Relaxed structures: Fm-3m Al(111) on I41/a NbO2(101)

15 cells of Al(111) on 1 of NbO2(101), with [4-3-1] along [1-1-1]; the film is strained by +2.2% and −2.7% in the plane and +0.5% along its normal. The learned potential PET-MAD placed the film on the substrate, for up to three pairs of terminations. DFT then relaxed up to 6 Å on each side of the interface, with the rest of the substrate held and the rest of the film rigid, and the same atoms of each slab alone.

The interface (90 Al, 80 Nb and 160 O atoms), relaxed in r2SCAN+rVV10:
330
Lattice="10.1292 0 0 0.8843 10.0905 0 0 0 53.76" pbc="T T F"
O 6.449 8.143 6.548
O 0.945 3.192 6.562
O 0.707 0.341 7.248
O 8.221 3.201 7.261
O 6.202 5.37 7.262
O 3.575 8.197 7.252
Nb 9.631 1.875 7.505
Nb 5.019 6.898 7.515
Nb 7.592 9.232 7.533
Nb 2.046 4.196 7.64
O 8.15 0.494 7.729
O 3.502 5.513 7.792
O 5.434 2.696 8.046
O 0.814 7.722 8.056
Nb 6.799 3.905 8.332
Nb 2.175 8.957 8.296
O 5.3 0.012 8.484
O 8.258 7.812 8.641
O 2.734 2.771 8.683
O 0.689 5.025 8.675
Nb 4.08 1.415 8.973
Nb 9.589 6.466 9.031
O 10.158 2.322 9.329
O 5.5 7.425 9.345
O 2.607 0.036 9.43
O 8.084 5.115 9.467
Nb 8.606 1.06 9.85
Nb 4.17 5.978 9.885
O 7.345 2.478 9.996
O 5.445 4.578 10.021
Nb 6.912 8.744 10.021
O 0.847 9.588 10.047
O 2.685 7.568 10.052
Nb 1.379 3.599 10.231
O 4.713 1.985 10.713
O 10.166 7.028 10.817
O 2.693 4.846 10.889
O 8.248 9.829 10.919
Nb 3.315 0.556 11.28
Nb 8.628 5.79 11.316
Nb 1.504 8.328 11.34
O 7.304 7.232 11.397
O 1.918 2.036 11.477
O 9.994 4.245 11.483
O 5.497 9.2 11.462
Nb 6.033 3.199 11.641
O 9.201 1.437 11.885
O 4.568 6.529 11.883
O 7.375 4.428 12.247
O 2.743 9.465 12.275
Nb 0.404 2.698 12.603
O 4.508 3.902 12.745
O 6.58 1.626 12.757
O 1.836 6.772 12.794
O 10.12 8.787 12.787
Nb 7.889 0.067 12.942
Nb 5.82 7.66 12.884
Nb 3.074 5.314 12.967
O 9.217 6.12 13.348
O 3.705 1.07 13.364
O 7.258 8.969 13.512
O 1.722 3.896 13.605
Nb 5.049 2.305 13.958
O 6.584 6.261 14.112
O 4.504 8.53 14.127
O 0.944 1.349 14.163
O 9.223 3.36 14.168
Nb 7.875 4.716 14.338
Nb 10.45 7.254 14.285
Nb 3.074 9.978 14.317
O 8.46 0.784 14.732
O 3.8 5.794 14.852
O 1.748 8.569 14.868
O 6.332 3.488 14.987
Nb 2.473 4.385 15.402
Nb 5.226 7.109 15.434
Nb 7.802 9.646 15.381
O 5.57 0.912 15.551
O 3.719 2.924 15.557
O 1.044 5.833 15.592
O 9.092 8.101 15.607
Nb 9.743 1.967 15.762
O 2.941 0.376 16.114
O 8.418 5.394 16.207
O 0.958 3.202 16.356
O 6.459 8.243 16.371
Nb 6.903 4.206 16.778
Nb 9.857 6.703 16.835
Nb 2.474 9.048 16.753
O 5.557 5.575 16.933
O 3.711 7.591 16.925
O 0.154 0.371 16.974
O 8.212 2.647 16.962
Nb 4.259 1.575 17.116
O 2.804 4.898 17.445
O 8.302 9.935 17.473
O 5.606 2.808 17.731
O 0.975 7.845 17.759
Nb 8.764 1.077 18.087
O 4.812 0.005 18.241
O 2.74 2.281 18.23
O 10.197 5.152 18.278
O 8.351 7.167 18.271
Nb 4.051 6.039 18.369
Nb 7.005 8.537 18.426
Nb 1.305 3.694 18.451
O 7.448 4.499 18.832
O 2.821 9.54 18.848
O 5.49 7.348 18.996
O 10.082 2.276 19.089
Nb 3.281 0.685 19.442
O 4.816 4.641 19.596
O 2.735 6.909 19.611
O 10.188 9.819 19.647
O 7.454 1.74 19.652
Nb 6.106 3.096 19.823
Nb 8.682 5.633 19.77
Nb 1.305 8.357 19.801
O 7.576 9.254 20.216
O 2.031 4.173 20.336
O 10.108 6.948 20.352
O 4.563 1.868 20.471
Nb 0.705 2.764 20.886
Nb 3.457 5.489 20.918
Nb 6.033 8.026 20.865
O 1.951 1.303 21.041
O 4.685 9.382 21.035
O 9.404 4.213 21.076
O 7.324 6.481 21.091
Nb 7.974 0.347 21.246
O 2.057 8.846 21.599
O 6.649 3.773 21.691
O 9.318 1.582 21.84
O 4.691 6.623 21.855
Nb 0.705 7.428 22.237
Nb 5.134 2.585 22.262
Nb 8.088 5.082 22.319
O 6.443 1.026 22.446
O 3.788 3.955 22.417
O 1.942 5.97 22.409
O 9.399 8.841 22.458
Nb 3.375 10.045 22.601
O 1.035 3.277 22.929
O 6.533 8.314 22.957
O 3.837 1.187 23.215
O 9.335 6.224 23.243
Nb 7.88 9.547 23.571
O 0.971 0.661 23.714
O 3.927 8.475 23.726
O 8.428 3.531 23.762
O 6.582 5.546 23.755
Nb 9.666 2.074 23.935
Nb 2.282 4.419 23.853
Nb 5.236 6.916 23.91
O 5.68 2.879 24.317
O 1.052 7.92 24.332
O 3.721 5.728 24.48
O 8.314 0.655 24.573
Nb 2.396 9.155 24.926
O 5.685 0.119 25.137
O 3.047 3.021 25.08
O 0.966 5.289 25.096
O 8.42 8.198 25.131
Nb 4.337 1.476 25.307
Nb 6.913 4.013 25.254
Nb 9.666 6.737 25.285
O 5.808 7.634 25.701
O 0.262 2.553 25.82
O 8.34 5.328 25.836
O 2.794 0.247 25.956
Nb 4.264 6.405 26.349
Nb 9.065 1.144 26.371
Nb 1.689 3.868 26.402
O 2.917 7.762 26.52
O 1.066 9.773 26.525
O 7.636 2.592 26.56
O 5.555 4.86 26.576
Nb 7.09 8.817 26.73
O 10.417 7.226 27.083
O 4.881 2.153 27.176
O 2.922 5.002 27.339
O 8.434 10.052 27.324
Nb 3.365 0.965 27.746
Nb 9.066 5.807 27.721
Nb 6.319 3.462 27.803
O 2.02 2.334 27.901
O 10.303 4.35 27.894
O 7.631 7.22 27.942
O 5.559 9.496 27.931
Nb 1.606 8.424 28.085
O 9.383 1.656 28.436
O 4.745 6.681 28.42
O 7.575 4.577 28.737
O 2.972 9.639 28.69
Nb 6.107 7.918 29.029
O 6.637 1.907 29.127
O 2.17 6.859 29.23
O 4.816 3.821 29.292
O 10.246 9.116 29.272
Nb 0.502 2.757 29.383
Nb 3.558 5.244 29.368
Nb 7.895 0.453 29.47
O 3.947 1.154 29.83
O 1.973 4.108 29.945
O 9.46 6.342 29.894
O 7.42 9.066 30.027
O 6.61 6.523 30.445
Nb 0.712 7.565 30.456
O 1.247 1.314 30.583
O 4.799 8.494 30.646
Nb 5.388 2.132 30.691
O 9.37 3.669 30.657
Nb 3.457 9.826 30.724
Nb 7.918 5.098 30.766
O 4.086 5.897 31.241
O 6.625 3.554 31.267
O 8.602 0.987 31.369
O 2.02 8.651 31.582
Nb 2.618 4.544 31.76
Nb 7.991 9.762 31.784
O 3.957 3.134 31.921
Nb 10.092 2.237 31.962
O 1.356 6.079 32.116
O 9.504 8.369 32.08
Nb 5.631 6.908 32.181
O 5.71 0.935 32.316
O 3.148 0.549 32.423
O 6.841 8.222 32.557
O 1.301 3.324 32.733
O 8.665 5.663 32.678
Nb 7.17 4.275 33.085
Nb 10.033 6.851 33.139
O 0.504 0.723 33.407
O 4.198 7.812 33.437
Nb 2.789 9.341 33.409
Nb 4.186 1.784 33.504
O 8.676 3.047 33.486
O 5.981 5.756 33.806
O 5.73 2.985 33.89
O 1.271 7.952 34.366
Al 0.372 1.208 35.157
Al 4.585 7.625 35.226
Al 8.694 3.236 35.326
Al 1.113 4.058 35.649
Al 6.479 5.633 35.615
Al 4.97 0.148 35.704
Al 5.828 2.818 35.687
Al 9.265 6.005 35.726
Al 1.933 6.732 35.677
Al 7.556 8.186 35.663
Al 10.267 8.742 35.688
Al 7.698 0.703 35.776
Al 3.784 4.854 35.786
Al 3.024 2.2 35.897
Al 3.142 9.669 36.064
Al 6.072 1.232 38.049
Al 8.824 1.909 38.008
Al 1.395 2.523 38.041
Al 6.964 3.921 37.995
Al 9.689 4.535 38.006
Al 5.101 5.958 38.014
Al 7.826 6.593 38.013
Al 10.608 7.251 37.974
Al 5.962 8.6 37.979
Al 8.763 9.265 38.049
Al 1.368 9.948 38.048
Al 3.357 0.606 38.149
Al 4.229 3.275 38.082
Al 2.31 5.228 38.053
Al 3.226 7.905 38.054
Al 9.102 0.309 40.318
Al 1.733 0.982 40.318
Al 4.493 1.655 40.318
Al 7.253 2.327 40.318
Al 10.013 3 40.318
Al 2.644 3.673 40.318
Al 5.404 4.345 40.318
Al 8.164 5.018 40.318
Al 0.795 5.691 40.318
Al 3.555 6.364 40.318
Al 6.315 7.036 40.318
Al 9.075 7.709 40.318
Al 1.706 8.382 40.318
Al 4.466 9.054 40.318
Al 7.226 9.727 40.318
Al 4.806 0.085 42.625
Al 7.566 0.758 42.625
Al 0.197 1.43 42.625
Al 2.957 2.103 42.625
Al 5.717 2.776 42.625
Al 8.477 3.448 42.625
Al 1.108 4.121 42.625
Al 3.868 4.794 42.625
Al 6.628 5.467 42.625
Al 9.388 6.139 42.625
Al 2.019 6.812 42.625
Al 4.779 7.485 42.625
Al 7.539 8.157 42.625
Al 10.299 8.83 42.625
Al 2.93 9.503 42.625
Al 3.248 0.507 44.925
Al 6.008 1.18 44.925
Al 8.769 1.853 44.925
Al 1.399 2.525 44.925
Al 4.16 3.198 44.925
Al 6.92 3.871 44.925
Al 9.68 4.543 44.925
Al 2.311 5.216 44.925
Al 5.071 5.889 44.925
Al 7.831 6.562 44.925
Al 10.591 7.234 44.925
Al 3.222 7.907 44.925
Al 5.982 8.58 44.925
Al 8.742 9.252 44.925
Al 1.373 9.925 44.925
Al 9.076 0.273 47.249
Al 1.707 0.946 47.249
Al 4.467 1.618 47.249
Al 7.227 2.291 47.249
Al 9.987 2.964 47.249
Al 2.618 3.636 47.249
Al 5.378 4.309 47.249
Al 8.138 4.982 47.249
Al 0.769 5.654 47.249
Al 3.529 6.327 47.249
Al 6.289 7 47.249
Al 9.049 7.673 47.249
Al 1.68 8.345 47.249
Al 4.44 9.018 47.249
Al 7.2 9.691 47.249

The slab of I41/a NbO2(101) alone (80 Nb and 160 O atoms), relaxed in r2SCAN+rVV10:
240
Lattice="10.1292 0 0 0.8843 10.0905 0 0 0 40.96" pbc="T T F"
O 0.945 3.192 6.699
O 6.449 8.143 6.686
O 0.707 0.341 7.385
O 8.221 3.201 7.399
O 6.202 5.37 7.399
O 3.575 8.197 7.39
Nb 9.631 1.875 7.643
Nb 5.019 6.898 7.653
Nb 7.592 9.232 7.671
Nb 2.046 4.196 7.777
O 8.15 0.494 7.867
O 3.502 5.513 7.929
O 5.434 2.696 8.183
O 0.814 7.722 8.194
Nb 2.175 8.957 8.433
Nb 6.799 3.905 8.469
O 5.3 0.012 8.621
O 2.734 2.771 8.821
O 0.689 5.025 8.812
O 8.258 7.812 8.778
Nb 4.08 1.415 9.111
Nb 9.589 6.466 9.169
O 10.158 2.322 9.467
O 5.5 7.425 9.483
O 2.607 0.036 9.568
O 8.084 5.115 9.605
Nb 8.606 1.06 9.987
Nb 4.17 5.978 10.022
O 7.345 2.478 10.134
O 5.445 4.578 10.159
O 2.685 7.568 10.19
Nb 6.912 8.744 10.159
O 0.847 9.588 10.185
Nb 1.379 3.599 10.369
O 4.713 1.985 10.851
O 2.693 4.846 11.027
O 10.166 7.028 10.955
O 8.248 9.829 11.057
Nb 3.315 0.556 11.418
Nb 8.628 5.79 11.454
O 7.304 7.232 11.534
Nb 1.504 8.328 11.478
O 1.918 2.036 11.615
O 9.994 4.245 11.621
O 5.497 9.2 11.6
Nb 6.033 3.199 11.779
O 9.201 1.437 12.023
O 4.568 6.529 12.021
O 7.375 4.428 12.384
O 2.743 9.465 12.412
Nb 0.404 2.698 12.741
O 6.58 1.626 12.895
O 4.508 3.902 12.883
O 1.836 6.772 12.932
O 10.12 8.787 12.924
Nb 5.82 7.66 13.022
Nb 7.889 0.067 13.079
Nb 3.074 5.314 13.104
O 3.705 1.07 13.501
O 9.217 6.12 13.486
O 7.258 8.969 13.65
O 1.722 3.896 13.743
Nb 5.049 2.305 14.095
O 6.584 6.261 14.25
O 0.944 1.349 14.3
O 9.223 3.36 14.306
O 4.504 8.53 14.265
Nb 10.45 7.254 14.423
Nb 7.875 4.716 14.476
Nb 3.074 9.978 14.455
O 8.46 0.784 14.87
O 3.8 5.794 14.99
O 1.748 8.569 15.005
O 6.332 3.488 15.125
Nb 2.473 4.385 15.54
Nb 7.802 9.646 15.519
Nb 5.226 7.109 15.572
O 5.57 0.912 15.689
O 3.719 2.924 15.694
O 1.044 5.833 15.73
O 9.092 8.101 15.745
Nb 9.743 1.967 15.899
O 2.941 0.376 16.252
O 8.418 5.394 16.345
O 0.958 3.202 16.494
O 6.459 8.243 16.509
Nb 6.903 4.206 16.916
Nb 2.474 9.048 16.89
Nb 9.857 6.703 16.973
O 0.154 0.371 17.112
O 8.212 2.647 17.1
O 5.557 5.575 17.07
O 3.711 7.591 17.063
Nb 4.259 1.575 17.254
O 2.804 4.898 17.582
O 8.302 9.935 17.61
O 5.606 2.808 17.869
O 0.975 7.845 17.896
Nb 8.764 1.077 18.225
O 4.812 0.005 18.379
O 2.74 2.281 18.367
O 10.197 5.152 18.416
O 8.351 7.167 18.409
Nb 4.051 6.039 18.506
Nb 1.305 3.694 18.589
Nb 7.005 8.537 18.564
O 7.448 4.499 18.97
O 2.821 9.54 18.985
O 5.49 7.348 19.134
O 10.082 2.276 19.227
Nb 3.281 0.685 19.58
O 4.816 4.641 19.734
O 2.735 6.909 19.749
O 7.454 1.74 19.79
O 10.188 9.819 19.785
Nb 8.682 5.633 19.907
Nb 1.305 8.357 19.939
Nb 6.106 3.096 19.96
O 7.576 9.254 20.354
O 2.031 4.173 20.474
O 10.108 6.948 20.489
O 4.563 1.868 20.609
Nb 0.705 2.764 21.024
Nb 6.033 8.026 21.003
Nb 3.457 5.489 21.056
O 1.951 1.303 21.178
O 9.404 4.213 21.214
O 7.324 6.481 21.229
O 4.685 9.382 21.173
Nb 7.974 0.347 21.384
O 2.057 8.846 21.736
O 6.649 3.773 21.829
O 9.318 1.582 21.978
O 4.691 6.623 21.993
Nb 5.134 2.585 22.4
Nb 0.705 7.428 22.375
Nb 8.088 5.082 22.457
O 1.942 5.97 22.547
O 6.443 1.026 22.584
O 3.788 3.955 22.555
O 9.399 8.841 22.596
Nb 3.375 10.045 22.738
O 1.035 3.277 23.067
O 6.533 8.314 23.095
O 3.837 1.187 23.353
O 9.335 6.224 23.381
Nb 7.88 9.547 23.709
O 0.971 0.661 23.852
O 8.428 3.531 23.9
O 6.582 5.546 23.893
O 3.927 8.475 23.863
Nb 2.282 4.419 23.99
Nb 5.236 6.916 24.048
Nb 9.666 2.074 24.073
O 5.68 2.879 24.454
O 1.052 7.92 24.47
O 3.721 5.728 24.618
O 8.314 0.655 24.711
Nb 2.396 9.155 25.064
O 3.047 3.021 25.218
O 0.966 5.289 25.233
O 5.685 0.119 25.274
O 8.42 8.198 25.269
Nb 4.337 1.476 25.444
Nb 6.913 4.013 25.391
Nb 9.666 6.737 25.423
O 5.808 7.634 25.838
O 0.262 2.553 25.958
O 8.34 5.328 25.974
O 2.794 0.247 26.093
Nb 9.065 1.144 26.508
Nb 1.689 3.868 26.54
Nb 4.264 6.405 26.487
O 7.636 2.592 26.698
O 5.555 4.86 26.713
O 2.917 7.762 26.657
O 1.066 9.773 26.663
Nb 7.09 8.817 26.868
O 10.417 7.226 27.22
O 4.881 2.153 27.313
O 2.922 5.002 27.477
O 8.434 10.052 27.462
Nb 3.365 0.965 27.884
Nb 6.319 3.462 27.941
Nb 9.066 5.807 27.859
O 2.02 2.334 28.039
O 10.303 4.35 28.031
O 7.631 7.22 28.08
O 5.559 9.496 28.068
Nb 1.606 8.424 28.223
O 9.438 1.652 28.53
O 4.733 6.744 28.567
O 7.597 4.599 28.901
O 2.934 9.696 28.868
Nb 6.117 7.925 29.201
O 6.657 1.901 29.437
O 4.817 3.954 29.441
O 2.045 6.972 29.397
O 10.292 9.014 29.379
Nb 7.961 0.488 29.49
Nb 0.523 2.806 29.489
Nb 3.499 5.355 29.468
O 9.469 6.301 29.778
O 1.981 4.123 29.991
O 3.916 1.334 30.062
O 7.44 9.175 30.092
O 1.12 1.537 30.791
O 9.459 3.604 30.76
O 6.743 6.565 30.779
O 4.783 8.58 30.836
Nb 5.28 2.523 30.933
Nb 8.183 5.32 30.931
Nb 10.621 7.463 30.872
Nb 3.491 10.016 30.944
O 8.652 1.008 31.332
O 4.03 6.01 31.305
O 6.794 3.855 31.412
O 1.931 8.752 31.474
Nb 2.538 4.668 31.805
Nb 8.077 9.721 31.842
O 1.28 6.04 32.193
O 5.951 0.984 32.32
O 3.774 3.325 32.303
O 9.346 8.398 32.296
Nb 5.344 7.193 32.445
Nb 9.909 2.166 32.526
O 1.093 3.419 32.77
O 6.702 8.378 32.763
O 3.108 0.535 32.929
O 8.426 5.408 32.954
Nb 9.928 6.78 33.215
Nb 4.533 1.857 33.306
Nb 2.459 9.2 33.299
Nb 6.767 3.904 33.353
O 5.815 5.596 33.435
O 0.415 0.712 33.531
O 8.391 2.8 33.499
O 3.952 7.92 33.491
O 1.073 7.88 34.124
O 5.637 2.877 34.541

The strained slab of Fm-3m Al(111) alone (90 Al atoms), relaxed in r2SCAN+rVV10:
90
Lattice="10.1292 0 0 0.8843 10.0905 0 0 0 25.6" pbc="T T F"
Al 4.873 0.229 7.051
Al 7.633 0.901 7.051
Al 0.264 1.574 7.051
Al 3.024 2.247 7.051
Al 5.784 2.919 7.051
Al 8.544 3.592 7.051
Al 1.175 4.265 7.051
Al 3.935 4.938 7.051
Al 6.695 5.61 7.051
Al 9.455 6.283 7.051
Al 2.086 6.956 7.051
Al 4.846 7.628 7.051
Al 7.606 8.301 7.051
Al 10.366 8.974 7.051
Al 2.997 9.646 7.051
Al 3.312 0.656 9.382
Al 6.072 1.329 9.382
Al 8.832 2.002 9.382
Al 1.463 2.675 9.382
Al 4.223 3.347 9.382
Al 6.983 4.02 9.382
Al 9.743 4.693 9.382
Al 2.374 5.365 9.382
Al 5.134 6.038 9.382
Al 7.894 6.711 9.382
Al 10.654 7.383 9.382
Al 3.285 8.056 9.382
Al 6.045 8.729 9.382
Al 8.805 9.402 9.382
Al 1.436 10.074 9.382
Al 9.12 0.413 11.646
Al 1.751 1.086 11.646
Al 4.511 1.759 11.646
Al 7.271 2.432 11.646
Al 10.031 3.104 11.646
Al 2.662 3.777 11.646
Al 5.422 4.45 11.646
Al 8.182 5.122 11.646
Al 0.813 5.795 11.646
Al 3.573 6.468 11.646
Al 6.333 7.14 11.646
Al 9.093 7.813 11.646
Al 1.724 8.486 11.646
Al 4.484 9.159 11.646
Al 7.244 9.831 11.646
Al 4.824 0.189 13.954
Al 7.584 0.862 13.954
Al 0.214 1.535 13.954
Al 2.975 2.207 13.954
Al 5.735 2.88 13.954
Al 8.495 3.553 13.954
Al 1.126 4.225 13.954
Al 3.886 4.898 13.954
Al 6.646 5.571 13.954
Al 9.406 6.244 13.954
Al 2.037 6.916 13.954
Al 4.797 7.589 13.954
Al 7.557 8.262 13.954
Al 10.317 8.934 13.954
Al 2.948 9.607 13.954
Al 3.266 0.611 16.253
Al 6.026 1.284 16.253
Al 8.787 1.957 16.253
Al 1.417 2.63 16.253
Al 4.177 3.302 16.253
Al 6.937 3.975 16.253
Al 9.698 4.648 16.253
Al 2.329 5.32 16.253
Al 5.088 5.993 16.253
Al 7.849 6.666 16.253
Al 10.609 7.338 16.253
Al 3.24 8.011 16.253
Al 6 8.684 16.253
Al 8.76 9.357 16.253
Al 1.391 10.029 16.253
Al 9.094 0.377 18.577
Al 1.725 1.05 18.577
Al 4.485 1.722 18.577
Al 7.245 2.395 18.577
Al 10.005 3.068 18.577
Al 2.636 3.74 18.577
Al 5.396 4.413 18.577
Al 8.156 5.086 18.577
Al 0.787 5.759 18.577
Al 3.547 6.431 18.577
Al 6.307 7.104 18.577
Al 9.067 7.777 18.577
Al 1.698 8.449 18.577
Al 4.458 9.122 18.577
Al 7.218 9.795 18.577
